Relaxed structures: Pm-3m YPd3(110) on Pnma LaLuO3(100)

2 cells of YPd3(110) on 1 of LaLuO3(100), with [1-10] along [001]; the film is strained by +1.6% and +0.1% in the plane and −0.6% along its normal. The learned potential PET-MAD placed the film on the substrate, for up to three pairs of terminations. DFT then relaxed up to 6 Å on each side of the interface, with the rest of the substrate held and the rest of the film rigid, and the same atoms of each slab alone.

The slab of Pnma LaLuO3(100) alone (14 La, 14 Lu and 42 O atoms), relaxed in r2SCAN+rVV10:
70
Lattice="5.7778 0 0 0 8.2952 0 0 0 33.6" pbc="T T F"
O 3.693 0.135 7.012
O 3.691 4.013 7.013
O 0.62 2.074 7.558
La 2.971 6.224 7.656
Lu 5.632 0.097 7.91
Lu 5.629 4.053 7.909
La 2.863 2.075 8.016
O 5.24 6.221 8.065
O 1.673 7.745 9.05
O 1.671 4.697 9.051
O 4.712 0.478 9.734
O 4.71 3.668 9.734
O 2.211 2.074 10.517
La 0.128 6.221 10.503
Lu 2.869 0.005 10.815
Lu 2.869 4.143 10.816
O 3.552 6.222 11.071
La 5.707 2.074 11.175
O 1.131 4.659 12.023
O 1.131 7.784 12.023
O 4.02 0.511 12.651
O 4.02 3.636 12.651
O 0.673 2.074 13.544
La 2.809 6.221 13.537
Lu 0 0 13.826
Lu 0 4.148 13.826
La 2.969 2.074 14.115
O 5.105 6.221 14.107
O 1.758 4.659 15.001
O 1.758 7.784 15.001
O 4.647 0.511 15.629
O 4.647 3.636 15.629
O 2.216 2.074 16.522
La 0.08 6.221 16.515
Lu 2.889 0 16.804
Lu 2.889 4.148 16.804
La 5.698 2.074 17.093
O 3.562 6.221 17.085
O 1.131 4.659 17.979
O 1.131 7.784 17.979
O 4.02 0.511 18.607
O 4.02 3.636 18.607
O 0.673 2.074 19.5
La 2.809 6.221 19.493
Lu 0 0 19.782
Lu 0 4.148 19.782
La 2.969 2.074 20.071
O 5.105 6.221 20.064
O 1.758 4.659 20.957
O 1.758 7.784 20.957
O 4.613 0.514 21.552
O 4.614 3.634 21.552
La 0.059 6.221 22.436
O 2.23 2.074 22.593
Lu 2.9 4.158 22.775
Lu 2.9 8.284 22.775
La 5.643 2.073 23.073
O 3.552 6.221 23.067
O 1.077 4.615 23.866
O 1.076 7.828 23.865
O 4.115 0.518 24.528
O 4.114 3.63 24.529
O 0.485 2.074 25.562
La 2.915 6.22 25.565
Lu 0.141 4.242 25.665
Lu 0.141 8.2 25.665
La 2.796 2.073 25.887
O 5.178 6.221 26.023
O 2.067 4.281 26.551
O 2.067 8.16 26.55

The strained slab of Pm-3m YPd3(110) alone (24 Pd and 8 Y atoms), relaxed in r2SCAN+rVV10:
32
Lattice="5.7778 0 0 0 8.2952 0 0 0 24" pbc="T T F"
Pd 4.408 2.075 6.559
Pd 4.406 6.224 6.559
Y 2.646 0.002 7.654
Y 2.644 4.149 7.655
Pd 5.569 0.001 7.835
Pd 5.567 4.15 7.834
Pd 1.206 2.076 9.095
Pd 1.206 6.223 9.096
Pd 4.055 2.075 9.178
Pd 4.055 6.223 9.178
Pd 2.625 0.002 10.524
Pd 2.625 4.149 10.524
Y 5.527 0.001 10.617
Y 5.527 4.149 10.617
Pd 1.194 2.075 12
Pd 4.082 2.075 12
Pd 1.194 6.223 12
Pd 4.082 6.223 12
Y 2.634 0.001 13.396
Y 2.634 4.149 13.396
Pd 5.503 0.002 13.466
Pd 5.503 4.149 13.466
Pd 1.162 2.077 14.813
Pd 1.162 6.224 14.813
Pd 4.104 2.077 14.906
Pd 4.104 6.224 14.906
Pd 2.703 0.002 16.149
Pd 2.703 4.15 16.149
Y 5.569 0.002 16.377
Y 5.569 4.15 16.377
Pd 1.573 2.076 17.457
Pd 1.573 6.224 17.457

The interface (14 La, 14 Lu, 42 O, 24 Pd and 8 Y atoms), relaxed in r2SCAN+rVV10:
102
Lattice="5.7778 0 0 0 8.2952 0 0 0 44.8" pbc="T T F"
O 3.693 0.135 6.644
O 3.691 4.013 6.644
O 0.62 2.074 7.189
La 2.971 6.224 7.287
Lu 5.632 0.097 7.542
Lu 5.629 4.053 7.54
La 2.863 2.075 7.647
O 5.24 6.221 7.696
O 1.671 4.697 8.682
O 1.673 7.745 8.681
O 4.712 0.478 9.366
O 4.71 3.668 9.365
O 2.211 2.074 10.148
La 0.128 6.221 10.134
Lu 2.869 0.005 10.446
Lu 2.869 4.143 10.447
O 3.552 6.222 10.702
La 5.707 2.074 10.806
O 1.131 4.659 11.654
O 1.131 7.784 11.654
O 4.02 0.511 12.282
O 4.02 3.636 12.282
O 0.673 2.074 13.175
La 2.809 6.221 13.168
Lu 0 0 13.457
Lu 0 4.148 13.457
La 2.969 2.074 13.746
O 5.105 6.221 13.738
O 1.758 4.659 14.632
O 1.758 7.784 14.632
O 4.647 0.511 15.26
O 4.647 3.636 15.26
La 0.08 6.221 16.146
O 2.216 2.074 16.153
Lu 2.889 0 16.435
Lu 2.889 4.148 16.435
La 5.698 2.074 16.724
O 3.562 6.221 16.716
O 1.131 4.659 17.61
O 1.131 7.784 17.61
O 4.02 0.511 18.238
O 4.02 3.636 18.238
O 0.673 2.074 19.131
La 2.809 6.221 19.124
Lu 0 0 19.413
Lu 0 4.148 19.413
La 2.969 2.074 19.702
O 5.105 6.221 19.695
O 1.758 4.659 20.588
O 1.758 7.784 20.588
O 4.631 0.506 21.201
O 4.631 3.642 21.201
La 0.046 6.221 22.143
O 2.236 2.074 22.154
Lu 2.883 0.002 22.373
Lu 2.883 4.145 22.373
O 3.504 6.221 22.649
La 5.686 2.074 22.676
O 1.102 4.59 23.534
O 1.102 7.852 23.533
O 4.045 0.504 24.187
O 4.045 3.643 24.187
O 0.57 2.073 25.045
La 2.895 6.221 25.057
Lu 0.04 4.203 25.335
O 5.16 6.221 25.271
Lu 0.04 8.238 25.335
La 2.842 2.073 25.509
O 1.98 4.347 26.267
O 1.981 8.094 26.267
Pd 4.779 4.153 28.327
Pd 4.779 8.279 28.326
Y 1.877 4.231 28.411
Y 1.877 8.204 28.411
Pd 0.423 2.069 29.609
Pd 3.328 2.069 29.562
Pd 0.399 6.216 29.716
Pd 3.359 6.217 29.704
Pd 1.876 0.014 31.188
Y 4.765 0.023 31.203
Pd 1.876 4.123 31.188
Y 4.765 4.115 31.203
Pd 0.434 2.069 32.571
Pd 3.309 2.069 32.564
Pd 0.429 6.216 32.577
Pd 3.309 6.216 32.57
Y 1.871 4.142 34.049
Pd 4.759 4.142 34.003
Y 1.871 8.29 34.049
Pd 4.759 8.29 34.003
Pd 0.412 2.07 35.408
Pd 3.334 2.07 35.406
Pd 0.412 6.217 35.408
Pd 3.334 6.218 35.406
Pd 1.873 4.144 36.864
Y 4.763 4.143 36.91
Pd 1.873 8.292 36.864
Y 4.763 8.291 36.91
Pd 0.473 2.068 38.143
Pd 3.268 2.07 38.138
Pd 0.473 6.215 38.143
Pd 3.268 6.218 38.138

The strained slab of Pm-3m YPd3(110) alone (24 Pd and 8 Y atoms), relaxed in r2SCAN+rVV10:
32
Lattice="5.7778 0 0 0 8.2952 0 0 0 23.04" pbc="T T F"
Y 1.832 4.141 6.665
Pd 4.72 4.139 6.688
Y 1.834 8.289 6.665
Pd 4.72 8.287 6.688
Pd 0.395 2.066 7.911
Pd 3.268 2.066 7.912
Pd 0.395 6.213 7.911
Pd 3.269 6.213 7.911
Pd 1.831 4.139 9.394
Pd 1.831 8.287 9.394
Y 4.721 4.139 9.462
Y 4.72 8.287 9.462
Pd 0.398 2.065 10.833
Pd 3.263 2.065 10.832
Pd 0.398 6.213 10.833
Pd 3.263 6.213 10.832
Y 1.83 4.138 12.306
Pd 4.719 4.138 12.259
Y 1.83 8.286 12.306
Pd 4.719 8.286 12.259
Pd 0.372 2.065 13.665
Pd 3.293 2.066 13.663
Pd 0.372 6.213 13.665
Pd 3.293 6.214 13.663
Pd 1.833 4.14 15.121
Pd 1.833 8.287 15.121
Y 4.722 4.139 15.167
Y 4.722 8.287 15.167
Pd 0.432 2.064 16.399
Pd 3.228 2.066 16.395
Pd 0.432 6.211 16.399
Pd 3.228 6.213 16.395

The interface (14 La, 14 Lu, 42 O, 24 Pd and 8 Y atoms), relaxed in r2SCAN+rVV10:
102
Lattice="5.7778 0 0 0 8.2952 0 0 0 44.8" pbc="T T F"
O 3.693 0.135 7.056
O 3.691 4.013 7.056
O 0.62 2.074 7.601
La 2.971 6.224 7.699
Lu 5.632 0.097 7.954
Lu 5.629 4.053 7.952
La 2.863 2.075 8.059
O 5.24 6.221 8.108
O 1.671 4.697 9.094
O 1.673 7.745 9.093
O 4.712 0.478 9.778
O 4.71 3.668 9.777
La 0.128 6.221 10.546
O 2.211 2.074 10.56
Lu 2.869 0.005 10.858
Lu 2.869 4.143 10.859
O 3.552 6.222 11.114
La 5.707 2.074 11.219
O 1.131 4.659 12.066
O 1.131 7.784 12.066
O 4.02 0.511 12.694
O 4.02 3.636 12.694
O 0.673 2.074 13.588
La 2.809 6.221 13.58
Lu 0 0 13.869
Lu 0 4.148 13.869
La 2.969 2.074 14.158
O 5.105 6.221 14.151
O 1.758 4.659 15.044
O 1.758 7.784 15.044
O 4.647 0.511 15.672
O 4.647 3.636 15.672
O 2.216 2.074 16.566
La 0.08 6.221 16.558
Lu 2.889 0 16.847
Lu 2.889 4.148 16.847
La 5.698 2.074 17.136
O 3.562 6.221 17.129
O 1.131 4.659 18.022
O 1.131 7.784 18.022
O 4.02 0.511 18.65
O 4.02 3.636 18.65
O 0.673 2.074 19.544
La 2.809 6.221 19.536
Lu 0 0 19.825
Lu 0 4.148 19.825
La 2.969 2.074 20.114
O 5.105 6.221 20.107
O 1.758 4.659 21
O 1.758 7.784 21
O 4.631 0.533 21.584
O 4.631 3.614 21.584
La 0.079 6.22 22.599
O 2.276 2.073 22.659
Lu 2.915 4.163 22.759
Lu 2.915 8.278 22.759
O 3.55 6.22 22.979
La 5.688 2.073 23.09
O 1.189 4.622 24.029
O 1.189 7.817 24.029
O 4.165 0.433 24.512
O 4.165 3.71 24.511
O 0.536 2.072 25.442
La 2.856 6.22 25.397
La 2.879 2.072 25.648
O 5.162 6.219 25.74
Lu 0.079 4.181 25.861
Lu 0.078 8.257 25.861
O 2.069 4.338 26.763
O 2.065 8.096 26.767
Pd 4.397 6.21 27.942
Pd 1.179 2.058 28.026
Pd 4.348 2.06 27.998
Pd 1.233 6.21 27.986
Y 2.718 4.171 29.02
Y 2.719 8.245 29.023
Pd 5.616 4.152 29.272
Pd 5.615 8.262 29.276
Pd 4.139 6.205 30.644
Pd 1.323 2.059 30.694
Pd 4.138 2.059 30.689
Pd 1.31 6.206 30.708
Pd 2.731 4.135 32.055
Y 5.611 4.132 32.09
Pd 2.731 8.277 32.056
Y 5.611 8.28 32.092
Pd 1.285 2.059 33.501
Pd 4.178 2.058 33.502
Pd 1.285 6.206 33.501
Pd 4.178 6.206 33.502
Y 2.73 4.132 34.912
Y 2.73 8.28 34.912
Pd 5.619 4.132 34.97
Pd 5.619 8.28 34.97
Pd 1.274 2.059 36.428
Pd 4.189 2.061 36.432
Pd 1.274 6.207 36.428
Pd 4.189 6.209 36.432
Pd 2.733 4.133 37.67
Y 5.625 4.138 37.724
Pd 2.733 8.28 37.67
Y 5.625 8.286 37.724

The strained slab of Pm-3m YPd3(110) alone (24 Pd and 8 Y atoms), relaxed in r2SCAN+rVV10:
32
Lattice="5.7778 0 0 0 8.2952 0 0 0 23.04" pbc="T T F"
Pd 4.274 2.05 6.639
Pd 1.295 2.05 6.639
Pd 1.295 6.198 6.639
Pd 4.274 6.198 6.638
Y 2.785 4.124 7.865
Pd 5.674 4.124 7.909
Y 2.785 8.271 7.865
Pd 5.674 8.271 7.909
Pd 4.219 2.05 9.358
Pd 1.352 2.05 9.358
Pd 1.352 6.197 9.358
Pd 4.219 6.198 9.358
Y 5.674 4.123 10.743
Y 5.674 8.271 10.743
Pd 2.785 4.124 10.761
Pd 2.785 8.271 10.761
Pd 1.339 2.05 12.181
Pd 4.231 2.05 12.183
Pd 1.339 6.198 12.181
Pd 4.231 6.197 12.183
Y 2.783 4.123 13.592
Pd 5.673 4.124 13.65
Y 2.783 8.271 13.592
Pd 5.673 8.271 13.65
Pd 1.327 2.05 15.108
Pd 4.243 2.052 15.113
Pd 1.327 6.198 15.108
Pd 4.243 6.2 15.113
Pd 2.787 4.124 16.35
Y 5.678 4.13 16.404
Pd 2.787 8.272 16.35
Y 5.678 8.277 16.404
